Relaxed structures from a DFT study of the midpoint of the slip by 1/2[1-11] on (110) in a random bcc Mo0.5Ti0.5 alloy

They can include metastable forms and reference structures, such as a clean host or a free molecule. Learned potentials proposed many of the starting structures, and made any amorphous part.

The alloy (36 Mo and 36 Ti atoms, net moment 2.7 μB), relaxed in r2SCAN with the slip held at 50% of its length:
72
Lattice="7.3345 -5.1862 0 1.8336 10.3725 0 -1.3752 0 13.6352" pbc="T T T"
Ti 6.635 3.888 1.118
Mo 6.954 -3.896 1.22
Ti 5.028 1.352 1.221
Mo 5.985 -1.31 1.339
Mo 3.311 -1.224 1.3
Mo 2.274 1.226 1.329
Ti 7.914 1.396 1.288
Ti 1.41 3.859 1.312
Mo 4.002 3.918 1.264
Mo 3.254 6.493 1.31
Ti 5.986 6.549 1.288
Ti 2.27 9.058 1.252
Mo 3.174 2.568 3.423
Ti 1.397 -0.078 3.542
Ti 4.204 -0.026 3.548
Mo 6.908 0.004 3.494
Ti 6.019 2.535 3.486
Ti 7.774 5.216 3.45
Mo 4.166 7.796 3.5
Mo 5.025 -2.61 3.562
Ti 0.409 2.562 3.587
Mo 2.199 5.191 3.571
Ti 4.965 5.244 3.58
Mo 1.451 7.818 3.568
Ti 3.92 3.766 5.689
Mo 1.325 3.886 5.742
Ti 3.278 6.506 5.735
Mo 6.827 -3.972 5.779
Mo 3.175 -1.348 5.766
Mo 6.002 -1.302 5.771
Ti 2.259 1.326 5.783
Ti 5.073 1.316 5.784
Ti 7.795 1.287 5.788
Ti 6.807 3.949 5.789
Mo 6 6.513 5.76
Mo 2.278 9.101 5.752
Ti 2.11 5.21 7.93
Mo 1.432 7.828 7.939
Mo 5.004 -2.638 8.007
Mo 1.417 0.013 8.045
Ti 4.175 -0.003 8.011
Mo 6.828 -0.048 8.036
Ti 0.408 2.59 7.97
Ti 5.001 5.172 7.982
Mo 7.821 5.19 8.045
Mo 4.152 7.827 7.998
Ti 6.042 2.491 8.108
Ti 3.225 2.648 8.15
Ti 3.239 -1.33 10.245
Mo 5.974 -1.318 10.232
Mo 2.291 1.246 10.233
Mo -0.433 1.33 10.243
Mo 6.864 3.907 10.209
Ti 3.298 6.453 10.174
Ti 0.42 6.555 10.225
Ti 2.245 9.06 10.214
Mo 4.983 1.255 10.311
Ti 1.445 3.839 10.317
Mo 4.204 3.907 10.258
Ti 6.055 6.428 10.25
Ti 3.218 2.654 12.412
Mo 7.812 5.16 12.392
Ti 5.184 -2.576 12.53
Ti 6.88 -0.097 12.499
Mo 1.302 0.037 12.495
Mo 5.937 2.554 12.477
Ti 2.422 5.332 12.545
Mo 5.158 5.28 12.476
Mo 1.202 7.77 12.541
Ti 4.022 7.856 12.55
Ti 4.039 -0.066 12.576
Mo 0.556 2.565 12.558

The alloy (36 Mo and 36 Ti atoms, net moment 2.6 μB), relaxed in r2SCAN with the slip held at 50% of its length:
72
Lattice="7.3345 -5.1862 0 1.8336 10.3725 0 0.4584 -1.2966 13.6326" pbc="T T T"
Ti 1.85 -1.303 1
Ti 6.457 1.373 1.009
Ti 5.389 -3.788 1.09
Mo 4.618 -1.188 1.148
Mo 3.679 1.181 1.1
Mo 0.875 1.346 1.109
Ti 2.792 3.782 1.055
Ti 8.136 3.928 1.076
Mo 5.459 3.954 1.129
Ti 1.976 6.525 1.112
Mo 7.352 -1.337 1.172
Mo 4.605 6.464 1.201
Mo 4.972 1.35 3.388
Mo 6.883 -3.938 3.501
Ti 3.286 -1.417 3.483
Ti 7.84 1.263 3.492
Mo 1.365 3.892 3.493
Mo 4.023 3.911 3.536
Ti 2.286 9.073 3.506
Ti 6.018 -1.361 3.587
Ti 2.282 1.317 3.578
Ti 6.804 3.982 3.581
Mo 3.254 6.495 3.622
Mo 6.011 6.466 3.561
Ti 5.74 2.481 5.639
Mo 3.153 2.599 5.747
Mo 5.044 -2.632 5.766
Mo 7.84 -2.612 5.809
Mo 1.33 -0.083 5.776
Ti 4.082 0.016 5.786
Ti 6.915 0.025 5.784
Ti 8.618 2.631 5.813
Ti 2.297 5.177 5.82
Ti 5.109 5.222 5.761
Mo 7.837 5.192 5.764
Mo 4.109 7.826 5.78
Ti 3.942 3.916 7.92
Mo 6.85 -3.949 8.003
Mo 3.243 -1.285 8.04
Ti 6.002 -1.292 7.994
Ti 2.257 1.273 7.965
Mo 1.328 3.837 8.045
Ti 6.842 3.871 7.965
Mo 3.253 6.545 7.958
Mo 5.993 6.542 7.986
Ti 7.863 1.193 8.141
Ti 5.063 1.366 8.133
Mo 2.315 9.077 8.061
Ti 5.082 -2.644 10.204
Mo 7.806 -2.612 10.211
Ti 7.883 5.123 10.248
Ti 5.151 5.153 10.15
Ti 2.277 5.271 10.221
Mo 4.113 -0.063 10.251
Mo 1.39 0.031 10.297
Mo 6.832 -0.018 10.334
Ti 3.261 2.537 10.314
Mo 6.011 2.619 10.292
Mo 8.685 2.612 10.251
Ti 4.095 7.765 10.267
Ti 6.992 -3.853 12.512
Ti 5.885 -1.32 12.516
Mo 3.22 -1.248 12.487
Mo 2.309 1.264 12.529
Ti 5.029 1.33 12.476
Mo 7.806 1.286 12.478
Ti 1.393 3.803 12.512
Mo 6.875 3.878 12.49
Ti 4.194 4.066 12.542
Mo 3.155 6.526 12.501
Ti 5.924 6.496 12.535
Mo 2.283 9.054 12.465

The alloy (36 Mo and 36 Ti atoms, net moment 2.9 μB), relaxed in r2SCAN with the slip held at 50% of its length:
72
Lattice="7.3345 -5.1862 0 1.8336 10.3725 0 -0.4584 1.2966 13.6488" pbc="T T T"
Ti 6.435 1.36 1.038
Mo 4.595 -1.216 1.131
Mo 3.675 1.2 1.125
Mo 0.93 1.336 1.071
Ti 2.795 3.835 1.054
Mo 5.491 3.949 1.078
Ti 8.103 3.879 1.061
Mo 4.611 6.472 1.141
Ti 7.309 6.539 1.065
Ti 1.936 6.562 1.121
Ti 3.639 9.061 1.067
Mo 7.336 -1.293 1.167
Mo 6.376 -2.596 3.342
Mo 4.54 2.649 3.334
Mo 0.949 5.141 3.303
Mo 3.593 5.18 3.301
Ti 6.336 5.194 3.337
Mo 5.512 7.768 3.267
Ti 1.854 10.452 3.344
Ti 2.774 -0.064 3.397
Ti 5.586 -0.007 3.405
Ti 7.417 2.496 3.372
Ti 1.761 2.59 3.376
Mo 2.825 7.787 3.44
Ti 5.917 2.481 5.647
Mo 5.05 -2.561 5.739
Ti 4.854 5.141 5.688
Mo 2.215 5.175 5.725
Mo 6.943 -0.071 5.834
Mo 4.161 -0.026 5.777
Mo 1.371 0.081 5.772
Mo 0.382 2.529 5.783
Ti 3.134 2.575 5.825
Ti 7.756 5.23 5.818
Ti 4.225 7.917 5.779
Ti 1.396 7.741 5.877
Ti 3.051 6.514 7.934
Mo 5.934 -1.351 8.038
Mo 3.239 -1.251 8.007
Ti 5.084 1.315 8.016
Mo 7.764 1.255 8.049
Ti 1.341 3.891 8.021
Ti 5.934 6.459 7.972
Mo 2.333 9.114 7.986
Mo 6.89 -3.902 8.066
Mo 2.322 1.313 8.057
Ti 6.927 3.773 8.077
Ti 4.13 3.963 8.153
Ti 4.148 -0.052 10.202
Mo 6.889 -0.01 10.205
Mo 7.756 5.204 10.236
Ti 4.232 7.745 10.152
Ti 1.357 7.855 10.212
Ti 5.138 -2.658 10.259
Ti 1.329 -0.008 10.262
Mo 3.203 2.528 10.267
Mo 0.475 2.626 10.303
Mo 5.91 2.584 10.328
Ti 2.372 5.126 10.336
Mo 5.11 5.205 10.296
Mo 6.883 -3.909 12.488
Ti 6.099 -1.24 12.51
Ti 7.792 1.199 12.529
Mo 2.303 1.343 12.494
Ti 4.97 1.254 12.51
Mo 1.398 3.849 12.543
Mo 6.891 3.866 12.478
Mo 5.971 6.461 12.498
Ti 3.266 6.688 12.531
Mo 2.213 9.133 12.513
Ti 3.169 -1.267 12.581
Ti 4.111 3.906 12.558

The alloy (36 Mo and 36 Ti atoms, net moment 3.5 μB), relaxed in r2SCAN with the slip held at 50% of its length:
72
Lattice="7.3345 -5.1862 0 1.8336 10.3725 0 1.3752 0 13.6391" pbc="T T T"
Ti 6.414 1.367 1.049
Mo 3.66 1.232 1.149
Mo 0.953 1.344 1.069
Ti 2.805 3.869 1.094
Mo 5.484 3.945 1.097
Ti 8.089 3.87 1.054
Ti 7.356 6.537 1.088
Ti 3.627 9.042 1.069
Mo 7.334 -1.296 1.194
Mo 4.599 -1.24 1.156
Mo 4.611 6.457 1.17
Ti 1.921 6.555 1.157
Mo 8.284 -0.025 3.337
Mo 4.542 2.574 3.306
Ti 9.159 5.257 3.298
Mo 5.549 7.792 3.262
Mo 6.405 -2.601 3.351
Ti 2.76 -0.031 3.353
Ti 5.549 0.008 3.377
Ti 7.371 2.481 3.42
Ti 1.804 2.583 3.4
Mo 3.616 5.181 3.372
Ti 6.36 5.176 3.359
Mo 2.792 7.825 3.409
Mo 7.363 -1.32 5.544
Ti 4.651 6.535 5.462
Mo 4.557 -1.292 5.604
Mo 0.83 1.218 5.639
Ti 3.614 1.31 5.605
Ti 5.352 3.799 5.562
Ti 8.218 3.972 5.62
Ti 1.861 6.463 5.569
Mo 7.372 6.531 5.579
Mo 3.702 9.1 5.561
Ti 6.397 1.214 5.73
Mo 2.654 3.87 5.663
Ti 4.851 5.283 7.95
Mo 4.169 7.84 7.943
Mo 7.74 -2.681 8.005
Mo 5.054 -2.54 7.975
Mo 4.161 0.027 8.039
Ti 6.982 -0.025 8.026
Mo 2.268 5.117 8.043
Ti 7.724 5.198 8.026
Mo 1.455 -0.02 8.067
Ti 8.773 2.514 8.102
Ti 3.145 2.55 8.059
Ti 5.962 2.646 8.164
Ti 5.987 -1.349 10.229
Mo 8.717 -1.297 10.224
Mo 9.6 3.886 10.244
Ti 3.192 6.547 10.232
Ti 6.058 6.455 10.165
Ti 6.976 -3.95 10.264
Ti 3.175 -1.322 10.296
Mo 5.044 1.244 10.275
Mo 2.312 1.318 10.313
Mo 7.74 1.286 10.337
Ti 4.175 3.855 10.322
Mo 6.944 3.914 10.293
Ti 7.941 -2.528 12.476
Mo 1.39 -0.029 12.473
Mo 4.135 0.042 12.481
Ti 6.79 -0.039 12.518
Mo 3.225 2.566 12.534
Ti 5.931 2.624 12.544
Mo 8.717 2.562 12.471
Ti 2.286 5.097 12.538
Mo 7.81 5.16 12.492
Ti 5.105 5.391 12.538
Mo 4.051 7.819 12.509
Ti 5.018 -2.57 12.579

The alloy (36 Mo and 36 Ti atoms, net moment 1.1 μB), relaxed in r2SCAN with the slip held at 50% of its length:
72
Lattice="7.3345 -5.1862 0 1.8336 10.3725 0 -1.3752 0 13.6313" pbc="T T T"
Ti 6.423 1.361 1.048
Ti 5.487 -3.828 1.084
Ti 1.81 -1.326 1.063
Mo 0.944 1.343 1.09
Ti 2.808 3.87 1.106
Ti 8.091 3.878 1.061
Mo 5.486 3.953 1.109
Mo 7.331 -1.307 1.199
Mo 4.604 -1.245 1.157
Mo 3.662 1.222 1.168
Mo 4.609 6.457 1.16
Ti 1.93 6.558 1.156
Mo 3.692 -2.579 3.292
Ti -0.002 0.087 3.309
Mo 4.556 2.565 3.297
Mo 0.934 5.17 3.329
Mo 6.391 -2.593 3.389
Ti 2.761 -0.051 3.396
Ti 5.546 -0.018 3.399
Ti 7.402 2.479 3.391
Ti 1.804 2.587 3.436
Mo 3.603 5.178 3.392
Ti 6.357 5.192 3.384
Mo 2.811 7.829 3.419
Ti 4.637 6.489 5.537
Mo 5.51 -3.859 5.589
Mo 1.85 -1.273 5.592
Mo 4.534 -1.314 5.59
Mo 7.355 -1.302 5.592
Mo 0.863 1.261 5.629
Ti 3.641 1.348 5.646
Ti 5.324 3.745 5.551
Mo 2.699 3.896 5.615
Ti 8.21 3.954 5.614
Ti 1.842 6.467 5.587
Ti 6.44 1.244 5.704
Ti 6.423 5.16 7.736
Mo 6.303 -2.662 7.843
Mo 3.642 -2.584 7.845
Ti 1.738 2.618 7.818
Ti 3.528 5.17 7.765
Mo 2.869 7.861 7.79
Ti 5.477 -0.093 7.882
Mo 0.021 0.061 7.876
Mo 2.702 0.071 7.904
Ti 7.579 2.563 7.879
Mo 0.828 5.16 7.922
Ti 4.671 2.583 8.029
Ti 3.29 6.53 10.112
Ti 3.252 -1.374 10.212
Mo 6.801 3.874 10.188
Ti 6.144 6.429 10.2
Mo 6.022 -1.3 10.257
Mo 2.307 1.24 10.271
Mo 4.946 1.201 10.337
Mo -0.362 1.361 10.3
Ti 1.441 3.865 10.326
Mo 4.196 3.943 10.278
Ti 0.377 6.492 10.321
Ti 2.171 9.071 10.291
Ti 5.193 -2.563 12.49
Mo 1.368 0.026 12.507
Ti 4.03 -0.045 12.499
Mo 5.939 2.583 12.474
Mo 5.09 5.185 12.468
Mo 7.804 5.174 12.514
Ti 2.375 5.386 12.498
Mo 1.264 7.832 12.498
Ti 6.874 -0.091 12.557
Mo 0.502 2.565 12.559
Ti 3.188 2.611 12.586
Ti 4.103 7.805 12.56

The alloy (36 Mo and 36 Ti atoms, net moment 4.2 μB), relaxed in r2SCAN with the slip held at 50% of its length:
72
Lattice="7.3345 -5.1862 0 1.8336 10.3725 0 0.4584 -1.2966 13.64" pbc="T T T"
Ti 6.415 1.343 1.036
Ti 8.107 3.853 1.048
Ti 5.508 -3.813 1.121
Ti 1.794 -1.333 1.105
Mo 4.598 -1.232 1.147
Mo 0.957 1.332 1.096
Ti 2.796 3.887 1.122
Mo 5.48 3.959 1.116
Mo 7.353 -1.313 1.169
Mo 3.668 1.239 1.161
Ti 1.911 6.541 1.181
Mo 4.598 6.475 1.174
Ti 7.331 -5.103 3.299
Mo 3.684 -2.574 3.303
Mo 8.272 -0.023 3.32
Mo 4.558 2.559 3.269
Mo 6.401 -2.598 3.381
Ti 5.558 -0.05 3.371
Ti 2.771 -0.048 3.389
Ti 7.398 2.497 3.365
Ti 1.804 2.573 3.424
Mo 3.598 5.192 3.403
Ti 6.349 5.217 3.407
Mo 2.8 7.833 3.433
Ti 5.308 3.758 5.53
Mo 5.524 -3.845 5.598
Mo 1.818 -1.262 5.609
Mo 4.544 -1.349 5.612
Mo 7.384 -1.315 5.605
Mo 0.877 1.226 5.632
Ti 3.642 1.328 5.647
Ti 6.435 1.261 5.635
Mo 2.714 3.892 5.596
Ti 8.177 3.971 5.627
Ti 1.833 6.474 5.633
Ti 4.648 6.516 5.588
Mo 6.368 -2.645 7.833
Ti 5.539 -0.051 7.844
Ti 1.8 2.612 7.833
Ti 3.488 5.21 7.79
Ti 6.411 5.188 7.785
Mo 2.794 7.836 7.792
Mo 7.347 -5.166 7.878
Mo 3.667 -2.568 7.853
Mo 2.78 -0.001 7.897
Mo 8.201 -0.028 7.855
Ti 7.43 2.501 7.912
Ti 4.627 2.649 8.005
Ti 1.811 6.581 10.012
Ti 5.576 -3.93 10.094
Ti 4.568 -1.313 10.086
Mo 7.353 -1.32 10.076
Ti 1.741 -1.236 10.091
Mo 3.665 1.221 10.09
Mo 0.948 1.43 10.071
Ti 2.872 3.852 10.138
Mo 8.262 3.948 10.088
Ti 4.61 6.382 10.12
Mo 6.361 1.208 10.15
Mo 5.653 3.764 10.155
Mo 7.716 1.286 12.432
Ti 7.048 -3.952 12.475
Ti 5.911 -1.355 12.469
Mo 3.187 -1.244 12.476
Mo 2.344 1.236 12.518
Mo 6.943 3.892 12.535
Ti 4.218 4.106 12.535
Mo 3.12 6.575 12.459
Ti 4.983 1.35 12.605
Ti 1.361 3.836 12.56
Ti 5.944 6.536 12.645
Mo 2.29 9.014 12.561

The alloy (36 Mo and 36 Ti atoms, net moment 4.3 μB), relaxed in r2SCAN with the slip held at 50% of its length:
72
Lattice="7.335 -5.1866 0 1.8338 10.3733 0 -1.3753 0 13.6413" pbc="T T T"
Ti 6.029 -1.262 1.194
Mo 5.065 1.299 1.23
Mo 7.742 1.285 1.242
Ti 4.061 3.9 1.25
Mo 5.84 6.492 1.23
Ti 6.815 -3.889 1.292
Ti 3.199 -1.341 1.311
Mo 2.367 1.274 1.305
Mo 1.413 3.843 1.326
Ti 6.857 3.985 1.33
Ti 2.258 9 1.313
Mo 3.171 6.448 1.354
Ti 5.045 -2.679 3.496
Ti 6.963 -0.058 3.463
Mo 1.38 -0.03 3.511
Ti 5.987 2.491 3.526
Ti 3.199 2.63 3.516
Mo 7.842 5.132 3.52
Mo 2.271 5.212 3.494
Mo 4.082 7.827 3.5
Ti 4.13 0.044 3.567
Mo 0.467 2.549 3.571
Ti 5.027 5.226 3.575
Mo 1.364 7.779 3.565
Mo 6.872 -3.936 5.745
Ti 2.276 1.244 5.716
Mo 4.077 3.841 5.749
Mo 1.436 3.901 5.675
Ti 3.294 6.526 5.737
Ti 3.156 -1.397 5.816
Ti 6.029 -1.285 5.819
Mo 5.017 1.337 5.798
Ti 7.763 1.299 5.784
Ti 6.821 3.954 5.766
Mo 6.08 6.514 5.806
Mo 2.259 9.102 5.799
Ti 0.439 2.684 7.927
Ti 5.037 5.19 7.862
Mo 5.019 -2.567 8.041
Mo 4.198 0.005 7.976
Mo 6.844 0.047 8.046
Ti 3.265 2.588 8.006
Mo 6.003 2.612 8.034
Ti 2.152 5.197 7.974
Mo 1.405 7.808 7.968
Ti 1.512 -0.029 8.064
Ti 7.825 5.198 8.088
Mo 4.109 7.76 8.062
Ti 3.18 -1.28 10.247
Mo 5.995 -1.286 10.212
Mo 2.319 1.373 10.246
Mo 1.377 3.883 10.241
Ti 6.026 6.437 10.242
Mo 0.449 6.484 10.221
Ti 2.126 9.072 10.233
Mo 5.011 1.252 10.261
Ti -0.352 1.417 10.341
Mo 6.869 3.843 10.267
Ti 4.234 3.886 10.264
Ti 3.182 6.506 10.276
Mo 5.009 -2.56 12.461
Mo 2.374 -2.528 12.471
Ti 1.477 0.035 12.48
Mo 6.892 -0.012 12.485
Mo 4.233 0.056 12.496
Ti 3.085 2.569 12.462
Ti 5.974 2.58 12.481
Mo 2.208 5.115 12.491
Ti 7.728 5.167 12.459
Ti 4.889 5.293 12.53
Ti 1.518 7.629 12.532
Mo 0.303 2.602 12.573

The alloy (36 Mo and 36 Ti atoms, net moment 0.2 μB), relaxed in r2SCAN with the slip held at 50% of its length:
72
Lattice="7.335 -5.1866 0 1.8338 10.3733 0 0.4584 -1.2967 13.6392" pbc="T T T"
Mo 2.733 3.84 1.003
Mo 4.572 6.387 1.049
Mo 5.49 -3.831 1.11
Ti 4.565 -1.296 1.069
Ti 7.361 -1.165 1.054
Ti 0.886 1.289 1.129
Mo 6.414 1.313 1.077
Mo 1.821 6.475 1.116
Mo 3.616 1.307 1.191
Ti 5.423 3.845 1.159
Ti 8.258 3.972 1.177
Ti 3.677 8.897 1.263
Ti 1.495 3.67 3.421
Ti 5.996 -1.259 3.525
Mo 3.245 -1.235 3.541
Ti 7.862 1.18 3.482
Ti 5.075 1.458 3.489
Mo 4.072 4.005 3.504
Mo 5.912 6.606 3.458
Mo 2.245 8.951 3.506
Ti 6.84 -4.038 3.555
Mo 2.282 1.156 3.614
Ti 6.806 3.921 3.621
Mo 3.261 6.52 3.563
Ti 4.117 0.01 5.72
Mo 3.284 2.609 5.734
Mo 5.926 2.555 5.748
Ti 4.988 -2.666 5.77
Ti 7.868 -2.601 5.824
Mo 1.373 -0.044 5.778
Mo 6.858 0.03 5.765
Ti 8.663 2.628 5.773
Ti 2.266 5.126 5.801
Ti 5.11 5.241 5.77
Mo 7.888 5.204 5.804
Mo 4.073 7.822 5.798
Ti 2.267 1.386 7.94
Ti 6.872 3.9 7.859
Mo 6.834 -3.854 8.039
Mo 6.027 -1.292 7.965
Ti 5.112 1.286 7.993
Mo 7.843 1.304 8.018
Ti 3.996 3.902 8.004
Mo 3.238 6.506 7.968
Ti 3.352 -1.324 8.06
Mo 1.34 3.928 8.063
Mo 5.937 6.469 8.058
Ti 2.326 9.093 8.079
Mo 7.81 -2.577 10.232
Mo 8.687 2.546 10.24
Ti 7.888 5.162 10.25
Ti 3.942 7.783 10.226
Ti 5.001 -2.559 10.272
Mo 6.822 -0.055 10.258
Ti 1.51 0.12 10.337
Mo 4.167 0.074 10.251
Mo 3.232 2.565 10.277
Ti 6.07 2.566 10.253
Mo 2.267 5.189 10.254
Ti 5.026 5.214 10.342
Mo 1.401 3.916 12.444
Ti 9.545 3.892 12.409
Mo 6.852 -3.843 12.494
Ti 3.264 -1.292 12.542
Mo 6.027 -1.308 12.506
Ti 4.977 1.234 12.497
Mo 2.236 1.324 12.527
Ti 7.792 1.301 12.452
Mo 4.105 3.846 12.491
Ti 6.773 3.994 12.52
Ti 3.268 6.386 12.527
Mo 5.953 6.496 12.503

The alloy (36 Mo and 36 Ti atoms, net moment 1.5 μB), relaxed in r2SCAN with the slip held at 50% of its length:
72
Lattice="7.335 -5.1866 0 1.8338 10.3733 0 -0.4584 1.2967 13.6377" pbc="T T T"
Ti 4.588 -1.318 1.091
Ti 7.401 -1.239 1.067
Ti 0.913 1.238 1.095
Mo 3.676 1.275 1.134
Mo 6.38 1.302 1.117
Mo 2.726 3.845 1.085
Ti 5.396 3.884 1.121
Mo 1.785 6.479 1.116
Mo 4.573 6.49 1.074
Mo 7.328 6.502 1.089
Ti 8.23 3.988 1.214
Ti 3.654 8.961 1.182
Ti 6.455 -2.74 3.274
Mo 2.797 0.022 3.284
Mo 1.787 2.489 3.347
Mo 3.701 5.239 3.289
Ti 6.387 5.327 3.346
Ti 5.554 0.046 3.36
Ti 7.275 2.541 3.409
Ti 4.454 2.651 3.4
Ti 1.086 5.091 3.421
Mo 2.717 7.721 3.365
Mo 5.51 7.925 3.365
Mo 1.865 10.183 3.411
Mo 5.158 -2.595 5.726
Mo 5.048 5.084 5.725
Ti 4.042 -0.072 5.779
Mo 1.307 0.081 5.762
Mo 0.444 2.561 5.753
Mo 5.923 2.567 5.799
Ti 3.098 2.669 5.77
Ti 7.738 5.2 5.799
Mo 2.395 5.26 5.763
Ti 1.378 7.716 5.828
Ti 4.254 7.804 5.792
Ti 6.96 0.011 5.876
Ti 5.955 6.484 7.903
Mo 3.195 -1.324 8.042
Ti 2.401 1.278 8.028
Mo 5.098 1.28 7.981
Ti 4.21 3.869 7.996
Ti 1.365 3.973 7.956
Ti 3.109 6.501 7.999
Mo 2.311 9.096 7.981
Ti 6.891 -3.861 8.064
Mo 5.923 -1.244 8.055
Mo 7.759 1.346 8.083
Mo 6.926 3.905 8.057
Ti 5.143 -2.604 10.243
Ti 1.186 -0.009 10.192
Ti 4.079 0.039 10.247
Mo 6.896 0.015 10.239
Mo 3.251 2.67 10.237
Mo 7.763 5.138 10.247
Mo 5.909 2.533 10.286
Ti 0.599 2.706 10.311
Mo 2.322 5.168 10.28
Ti 5.149 5.162 10.279
Mo 1.349 7.777 10.267
Ti 4.105 7.806 10.322
Ti 6.807 -3.907 12.396
Mo 3.189 -1.27 12.501
Mo 5.948 -1.265 12.503
Ti 2.369 1.306 12.493
Mo 5.127 1.294 12.524
Mo 7.83 1.311 12.482
Ti 4.027 3.822 12.492
Mo 1.322 3.916 12.524
Ti 6.846 3.881 12.508
Mo 3.188 6.442 12.506
Ti 5.875 6.635 12.544
Ti 2.329 8.97 12.511

The alloy (36 Mo and 36 Ti atoms, net moment 2.1 μB), relaxed in r2SCAN with the slip held at 50% of its length:
72
Lattice="7.335 -5.1866 0 1.8338 10.3733 0 1.3753 0 13.6272" pbc="T T T"
Ti 4.595 -1.337 1.081
Ti 7.385 -1.249 1.05
Ti 0.88 1.256 1.144
Mo 6.375 1.291 1.098
Mo 2.726 3.838 1.106
Ti 5.427 3.879 1.112
Mo 1.796 6.49 1.139
Mo 4.593 6.483 1.148
Mo 7.336 6.499 1.09
Mo 3.666 1.266 1.152
Ti 8.217 4.001 1.182
Ti 3.654 8.99 1.225
Ti 6.464 -2.689 3.347
Mo 2.753 -0.017 3.317
Ti 8.389 -0.037 3.347
Ti 4.492 2.607 3.343
Mo 5.46 7.825 3.343
Ti 5.554 0.034 3.385
Ti 7.289 2.517 3.367
Mo 1.843 2.572 3.358
Mo 9.201 5.118 3.359
Mo 3.686 5.198 3.356
Ti 6.41 5.243 3.393
Mo 2.718 7.751 3.391
Ti 3.623 1.216 5.513
Mo 2.886 3.951 5.535
Ti 4.507 -1.432 5.587
Ti 7.449 -1.237 5.633
Mo 0.906 1.272 5.578
Mo 6.315 1.296 5.649
Ti 8.208 3.973 5.599
Ti 4.699 6.493 5.556
Mo 3.602 9.052 5.623
Mo 5.467 3.832 5.655
Ti 1.766 6.512 5.662
Mo 7.484 6.544 5.657
Ti 3.157 2.674 7.909
Mo 7.698 -2.605 8.012
Ti 1.394 0.017 8.034
Mo 6.972 0.014 8.01
Ti 6.114 2.623 8.04
Mo 8.835 2.679 8.044
Ti 4.851 5.127 8.01
Mo 2.21 5.192 8.044
Ti 7.697 5.218 8.003
Mo 4.194 7.778 7.959
Mo 5.036 -2.589 8.061
Ti 4.32 -0.009 8.067
Ti 6.954 -3.911 10.242
Ti 3.061 -1.286 10.218
Mo 5.094 1.357 10.228
Mo 9.643 3.849 10.227
Ti 5.933 -1.267 10.305
Mo 8.711 -1.283 10.254
Mo 7.77 1.243 10.296
Ti 2.402 1.423 10.267
Mo 4.115 3.88 10.261
Ti 7.001 3.872 10.289
Mo 3.174 6.474 10.288
Ti 5.898 6.492 10.348
Ti 1.328 -0.024 12.385
Mo 5.014 -2.56 12.514
Mo 7.783 -2.571 12.497
Ti 4.214 0.028 12.512
Mo 6.962 0.006 12.531
Ti 5.84 2.537 12.47
Mo 3.152 2.612 12.509
Ti 8.673 2.592 12.491
Mo 5.018 5.141 12.533
Mo 2.334 5.192 12.486
Ti 4.15 7.658 12.523
Ti 7.725 5.334 12.563

The alloy (36 Mo and 36 Ti atoms, net moment 4.9 μB), relaxed in r2SCAN with the slip held at 50% of its length:
72
Lattice="7.335 -5.1866 0 1.8338 10.3733 0 -1.3753 0 13.6251" pbc="T T T"
Ti 7.401 -1.271 1.019
Mo 5.492 -3.878 1.091
Ti 4.598 -1.337 1.076
Mo 6.375 1.292 1.077
Mo 2.735 3.838 1.105
Ti 5.413 3.901 1.12
Mo 1.794 6.494 1.107
Mo 4.59 6.485 1.144
Ti 0.887 1.246 1.152
Mo 3.67 1.266 1.159
Ti 8.208 4.013 1.194
Ti 3.655 8.984 1.241
Ti 6.423 -2.695 3.325
Mo 3.629 -2.542 3.34
Mo 2.77 -0.021 3.344
Ti 5.565 0.043 3.349
Ti 1.045 5.137 3.284
Mo 0.038 -0.057 3.391
Ti 7.307 2.489 3.38
Mo 1.831 2.559 3.418
Ti 4.525 2.628 3.355
Mo 3.659 5.21 3.354
Mo 2.744 7.759 3.405
Ti 6.388 5.238 3.457
Mo 2.804 3.913 5.546
Ti 4.54 -1.398 5.608
Mo 1.82 -1.288 5.642
Ti 7.413 -1.256 5.622
Mo 0.906 1.254 5.586
Ti 3.687 1.253 5.558
Mo 6.405 1.319 5.609
Mo 5.453 3.835 5.631
Ti 8.2 3.952 5.614
Ti 1.801 6.486 5.601
Ti 4.649 6.518 5.605
Mo 5.567 -3.861 5.67
Ti 1.762 2.624 7.749
Mo 6.332 -2.589 7.844
Mo 5.584 0.011 7.781
Ti 3.496 5.233 7.829
Ti 6.396 5.168 7.769
Mo 2.772 7.828 7.845
Ti 2.89 -0.031 7.851
Ti 0.066 0.058 7.875
Ti 4.728 2.6 7.861
Mo 7.453 2.605 7.862
Mo 0.824 5.212 7.923
Mo 3.671 -2.601 7.97
Mo 5.985 -1.29 10.231
Mo 2.368 1.381 10.181
Mo 6.848 3.837 10.214
Ti 2.147 9.065 10.239
Mo 5.02 1.22 10.254
Ti -0.319 1.419 10.286
Mo 1.378 3.904 10.272
Ti 4.193 3.854 10.261
Mo 0.402 6.482 10.334
Ti 6.079 6.476 10.266
Ti 3.168 -1.254 10.357
Ti 3.148 6.493 10.381
Ti 7.73 5.167 12.407
Mo 5.049 -2.586 12.496
Ti 1.448 0.012 12.527
Mo 4.208 0.016 12.505
Mo 6.917 0.003 12.478
Ti 3.097 2.546 12.484
Mo 0.418 2.591 12.523
Ti 5.916 2.618 12.533
Mo 2.275 5.15 12.543
Ti 4.97 5.302 12.542
Ti 1.396 7.696 12.537
Mo 4.099 7.804 12.523
